Relaxed structures: CdGaAsS

Films of CdGaAsS with (11-20) faces were cut to different thicknesses. Each has the bulk's composition, and bare surfaces. Indices refer to the conventional cell of the ordered crystal (R3m). The in-plane lattice was held at the bulk's, and all atoms relaxed.

The (11-20) surface of CdGaAsS (R3m), 4.0 Å film, relaxed in HSE06:
8
Lattice="7.1368 0.0029 0 -2.3147 6.6441 0 0 0 15.0189" pbc="T T F"
As 1.197 4.323 6.228
S 5.591 0.884 6.376
Cd -0.955 3.219 7.151
Ga 1.42 6.519 7.216
Ga 2.577 3.196 7.803
Cd -2.113 6.541 7.868
S 4.434 4.206 8.642
As 2.354 1.001 8.791

The (11-20) surface of CdGaAsS (R3m), 4.0 Å film, relaxed in PBEsol:
8
Lattice="7.0799 -0.0001 0 -2.2991 6.5991 0 0 0 15.0189" pbc="T T F"
As 1.177 4.291 6.215
S 5.551 0.883 6.368
Cd -0.945 3.195 7.174
Ga 1.405 6.47 7.227
Ga 2.554 3.17 7.791
Cd -2.095 6.494 7.845
S 4.402 4.182 8.651
As 2.327 0.991 8.804

The (11-20) surface of CdGaAsS (R3m), 4.0 Å film, relaxed in r2SCAN:
8
Lattice="7.1319 0.0089 0 -2.3075 6.6234 0 0 0 15.0189" pbc="T T F"
As 1.198 4.31 6.239
S 5.581 0.888 6.366
Cd -0.946 3.208 7.169
Ga 1.427 6.502 7.214
Ga 2.58 3.19 7.805
Cd -2.099 6.52 7.85
S 4.427 4.199 8.653
As 2.352 0.999 8.78

The (11-20) surface of CdGaAsS (R3m), 8.1 Å film, relaxed in HSE06:
16
Lattice="7.1368 0.0029 0 -2.3147 6.6441 0 0 0 19.0566" pbc="T T F"
As 1.412 4.175 6.237
S 5.694 0.815 6.328
Cd -0.913 3.235 6.889
Ga 1.468 6.456 7
Cd 7.041 0.04 8.344
Ga 2.33 3.43 8.388
As 2.36 0.948 8.584
S 4.564 4.148 8.573
S 5.721 0.826 10.483
As 1.203 4.271 10.473
Ga 3.488 0.108 10.669
Cd 5.884 3.362 10.713
Ga 2.625 3.134 12.057
Cd -2.071 6.557 12.167
S 4.537 4.137 12.729
As 2.57 0.853 12.82

The (11-20) surface of CdGaAsS (R3m), 8.1 Å film, relaxed in PBEsol:
16
Lattice="7.0799 -0.0001 0 -2.2991 6.5991 0 0 0 19.0566" pbc="T T F"
As 1.403 4.137 6.237
S 5.658 0.808 6.338
Cd -0.884 3.196 6.958
Ga 1.452 6.403 7.029
Cd 6.97 0.046 8.353
Ga 2.303 3.412 8.391
As 2.326 0.945 8.596
S 4.528 4.129 8.588
S 5.678 0.829 10.468
As 1.177 4.244 10.46
Ga 3.453 0.113 10.666
Cd 5.821 3.345 10.704
Ga 2.601 3.104 12.028
Cd -2.033 6.496 12.099
S 4.508 4.107 12.719
As 2.552 0.838 12.819

The (11-20) surface of CdGaAsS (R3m), 8.1 Å film, relaxed in r2SCAN:
16
Lattice="7.1319 0.0089 0 -2.3075 6.6234 0 0 0 19.0566" pbc="T T F"
S 5.684 0.818 6.32
As 1.419 4.162 6.252
Cd -0.898 3.223 6.921
Ga 1.475 6.438 7.002
Cd 7.037 0.054 8.338
Ga 2.329 3.42 8.398
As 2.359 0.945 8.578
S 4.556 4.143 8.586
S 5.71 0.831 10.471
As 1.205 4.257 10.478
Ga 3.483 0.108 10.659
Cd 5.883 3.366 10.718
Ga 2.629 3.126 12.055
Cd -2.051 6.535 12.136
S 4.53 4.13 12.737
As 2.572 0.85 12.805

The (11-20) surface of CdGaAsS (R3m), 12.1 Å film, relaxed in HSE06:
24
Lattice="7.1368 0.0029 0 -2.3147 6.6441 0 0 0 23.0944" pbc="T T F"
As 1.459 4.149 6.245
S 5.722 0.788 6.312
Cd -0.874 3.206 6.841
Ga 1.494 6.434 6.982
Cd 7.063 0.026 8.348
Ga 2.366 3.417 8.411
S 4.599 4.135 8.514
As 2.378 0.937 8.555
S 5.74 0.811 10.466
As 1.269 4.224 10.495
Ga 3.527 0.05 10.579
Cd 5.919 3.373 10.596
Cd 7.076 0.051 12.498
Ga 2.37 3.372 12.515
As 2.426 0.902 12.6
S 4.583 4.133 12.628
As 1.221 4.259 14.54
S 5.756 0.813 14.581
Ga 3.523 0.095 14.683
Cd 5.906 3.348 14.746
Ga 2.652 3.112 16.113
Cd -2.032 6.528 16.253
As 2.616 0.827 16.849
S 4.565 4.11 16.783

The (11-20) surface of CdGaAsS (R3m), 12.1 Å film, relaxed in PBEsol:
24
Lattice="7.0799 -0.0001 0 -2.2991 6.5991 0 0 0 23.0944" pbc="T T F"
S 5.686 0.778 6.339
As 1.452 4.11 6.26
Cd -0.842 3.164 6.928
Ga 1.477 6.381 7.025
Cd 6.992 0.03 8.373
Ga 2.344 3.399 8.426
S 4.568 4.115 8.546
As 2.343 0.934 8.578
S 5.698 0.812 10.472
As 1.248 4.193 10.496
Ga 3.492 0.049 10.586
Cd 5.866 3.351 10.609
Cd 7.016 0.051 12.485
Ga 2.343 3.349 12.508
As 2.398 0.893 12.599
S 4.548 4.111 12.623
S 5.717 0.815 14.549
As 1.193 4.233 14.516
Ga 3.494 0.1 14.668
Cd 5.842 3.329 14.721
Ga 2.626 3.081 16.069
Cd -1.991 6.464 16.166
As 2.602 0.81 16.834
S 4.536 4.078 16.756

The (11-20) surface of CdGaAsS (R3m), 12.1 Å film, relaxed in r2SCAN:
24
Lattice="7.1319 0.0089 0 -2.3075 6.6234 0 0 0 23.0944" pbc="T T F"
S 5.712 0.79 6.312
As 1.465 4.136 6.264
Cd -0.857 3.193 6.879
Ga 1.501 6.415 6.992
Cd 7.059 0.039 8.35
Ga 2.367 3.407 8.425
S 4.592 4.129 8.531
As 2.377 0.935 8.557
S 5.729 0.814 10.462
As 1.271 4.213 10.501
Ga 3.52 0.052 10.578
Cd 5.924 3.374 10.607
Cd 7.078 0.062 12.487
Ga 2.367 3.364 12.516
As 2.425 0.901 12.593
S 4.575 4.126 12.632
As 1.223 4.247 14.537
S 5.746 0.817 14.564
Ga 3.52 0.096 14.669
Cd 5.906 3.351 14.744
Ga 2.655 3.103 16.102
Cd -2.011 6.504 16.216
As 2.619 0.824 16.83
S 4.558 4.101 16.783

The (11-20) surface of CdGaAsS (R3m), 16.2 Å film, relaxed in HSE06:
32
Lattice="7.1368 0.0029 0 -2.3147 6.6441 0 0 0 27.1322" pbc="T T F"
As 1.476 4.136 6.239
S 5.735 0.774 6.297
Cd -0.859 3.192 6.817
Ga 1.507 6.423 6.97
Cd 7.074 0.016 8.338
Ga 2.379 3.407 8.409
As 2.39 0.926 8.542
S 4.614 4.125 8.486
S 5.753 0.799 10.456
As 1.293 4.211 10.501
Ga 3.541 0.036 10.562
Cd 5.947 3.359 10.551
Cd 7.089 0.045 12.5
Ga 2.395 3.368 12.535
As 2.429 0.902 12.573
S 4.602 4.134 12.573
Ga 3.553 0.046 14.597
S 5.759 0.812 14.559
Cd 5.932 3.367 14.632
As 1.272 4.224 14.559
Cd 7.104 0.037 16.581
As 2.45 0.889 16.632
Ga 2.383 3.358 16.57
S 4.595 4.121 16.676
S 5.771 0.803 18.646
As 1.233 4.248 18.59
Ga 3.537 0.085 18.723
Cd 5.917 3.338 18.794
Ga 2.664 3.101 20.162
Cd -2.017 6.514 20.315
S 4.578 4.096 20.835
As 2.634 0.814 20.893

The (11-20) surface of CdGaAsS (R3m), 16.2 Å film, relaxed in PBEsol:
32
Lattice="7.0799 -0.0001 0 -2.2991 6.5991 0 0 0 27.1322" pbc="T T F"
S 5.699 0.764 6.338
As 1.471 4.097 6.267
Cd -0.825 3.15 6.919
Ga 1.49 6.369 7.026
Cd 7.002 0.019 8.378
Ga 2.359 3.389 8.437
S 4.584 4.103 8.533
As 2.354 0.922 8.578
S 5.71 0.798 10.478
As 1.274 4.18 10.516
Ga 3.505 0.035 10.582
Cd 5.896 3.335 10.58
Cd 7.028 0.043 12.504
Ga 2.372 3.345 12.538
As 2.4 0.894 12.583
S 4.571 4.11 12.584
S 5.721 0.811 14.548
As 1.25 4.194 14.549
Ga 3.522 0.046 14.594
Cd 5.878 3.343 14.628
Cd 7.045 0.035 16.552
As 2.424 0.88 16.616
Ga 2.355 3.334 16.55
S 4.56 4.097 16.655
S 5.734 0.804 18.599
As 1.205 4.222 18.554
Ga 3.509 0.089 18.695
Cd 5.852 3.319 18.754
Ga 2.64 3.069 20.106
Cd -1.974 6.449 20.213
S 4.55 4.064 20.794
As 2.621 0.797 20.866

The (11-20) surface of CdGaAsS (R3m), 16.2 Å film, relaxed in r2SCAN:
32
Lattice="7.1319 0.0089 0 -2.3075 6.6234 0 0 0 27.1322" pbc="T T F"
S 5.725 0.776 6.304
As 1.482 4.123 6.263
Cd -0.842 3.179 6.86
Ga 1.514 6.404 6.987
Cd 7.07 0.029 8.347
Ga 2.381 3.398 8.428
S 4.607 4.118 8.509
As 2.389 0.924 8.552
S 5.742 0.801 10.46
As 1.296 4.2 10.512
Ga 3.534 0.037 10.569
Cd 5.952 3.359 10.567
Cd 7.09 0.055 12.497
Ga 2.394 3.36 12.54
As 2.428 0.902 12.575
S 4.596 4.126 12.581
Ga 3.548 0.049 14.592
S 5.75 0.814 14.551
Cd 5.937 3.367 14.635
As 1.274 4.213 14.557
Cd 7.106 0.047 16.565
As 2.45 0.888 16.62
Ga 2.38 3.349 16.563
S 4.588 4.113 16.672
S 5.761 0.806 18.624
As 1.235 4.235 18.58
Ga 3.534 0.086 18.704
Cd 5.917 3.341 18.785
Ga 2.668 3.092 20.145
Cd -1.996 6.49 20.272
S 4.571 4.087 20.828
As 2.636 0.812 20.869
